Relaxed crystal structures

Sr2AuH6 (I4/mmm), relaxed in PBEsol:
{"group": "I4/mmm", "cell": {"a": 3.952, "c": 13.457}, "sites": [["Sr", "4e", 0, 0, 0.352], ["Au", "2a", 0, 0, 0], ["H", "4c", 0, 0.5, 0], ["H", "4d", 0, 0.5, 0.25], ["H", "4e", 0, 0, 0.1267]]}

Sr2PtH6 (Cmce), relaxed in PBEsol:
{"group": "Cmce", "cell": {"a": 13.655, "b": 5.512, "c": 5.514}, "sites": [["Sr", "8d", 0.3547, 0, 0], ["Pt", "4a", 0, 0, 0], ["H", "8d", 0.1218, 0, 0], ["H", "8e", 0.25, 0.2505, 0.25], ["H", "8f", 0, 0.2207, 0.2209]]}
